Relaxed point defects in Zr2GaN (P63/mmc)

Each is one defect in a periodic cell, named by the atoms that it adds and removes. Nearby atoms may have rearranged, and its site needn't be the most stable one. Unless it was free, the lattice is the bulk crystal's, which may come from another functional.

Br in place of one N atom (BrGa18N17Zr36), relaxed in PBEsol:
72
Lattice="-9.6999 0 0 4.85 -8.4004 0 0 0 13.9142" pbc="T T T"
Br -4.846 -8.398 0.001
N -1.592 -8.398 0.001
N 1.599 -8.398 0.001
N -6.474 -5.58 0.001
N -3.219 -5.58 0.001
N -8.069 -2.817 0.001
N -4.846 -2.798 0.016
N -1.624 -2.817 0.001
Zr 0.003 -7.457 1.264
Zr -4.846 -4.663 1.259
Zr -1.606 -4.669 1.264
Zr 1.614 -4.668 1.265
Zr -6.461 -1.866 1.259
Zr -3.231 -1.866 1.258
Zr -3.058 -7.366 1.384
Zr 3.066 -7.366 1.384
Zr 0.004 -2.062 1.384
Ga -4.845 -6.506 3.501
Ga -1.518 -6.477 3.535
Ga 1.526 -6.477 3.534
Ga 0.004 -3.841 3.534
Ga -6.467 -3.734 3.486
Ga -3.226 -3.732 3.486
Ga -8.057 -0.943 3.501
Ga -4.845 -0.928 3.486
Ga -1.639 -0.947 3.5
Zr -3.231 -7.466 5.696
Zr 0.003 -7.467 5.728
Zr 3.238 -7.466 5.696
Zr -4.847 -4.665 5.71
Zr -1.614 -4.664 5.728
Zr 1.621 -4.664 5.728
Zr -6.463 -1.865 5.71
Zr -3.23 -1.865 5.711
Zr 0.003 -1.864 5.696
N -4.847 -8.399 6.958
N -1.625 -8.399 6.958
N 1.632 -8.399 6.958
N -6.457 -5.608 6.958
N -3.236 -5.608 6.958
N 0.003 -5.598 6.966
N -8.086 -2.788 6.958
N -4.847 -2.798 6.951
N -1.608 -2.788 6.958
Zr -4.847 -6.533 8.221
Zr -1.614 -6.532 8.207
Zr 1.62 -6.532 8.206
Zr -6.464 -3.732 8.189
Zr -3.229 -3.732 8.189
Zr 0.003 -3.732 8.206
Zr -8.081 -0.931 8.221
Zr -4.847 -0.93 8.189
Zr -1.613 -0.931 8.221
Ga -3.21 -7.454 10.416
Ga 0.005 -7.47 10.43
Ga 3.213 -7.45 10.416
Ga -1.616 -4.661 10.43
Ga 1.622 -4.664 10.431
Ga -4.847 -4.553 10.383
Ga -6.367 -1.921 10.383
Ga -3.325 -1.92 10.383
Ga 0.004 -1.893 10.416
Zr -4.846 -6.334 12.532
Zr -7.908 -1.03 12.532
Zr -1.784 -1.03 12.532
Zr -1.611 -6.53 12.657
Zr 1.619 -6.53 12.658
Zr -6.456 -3.727 12.652
Zr -3.236 -3.728 12.653
Zr 0.004 -3.733 12.658
Zr -4.846 -0.939 12.653
N 0.004 -5.598 13.901
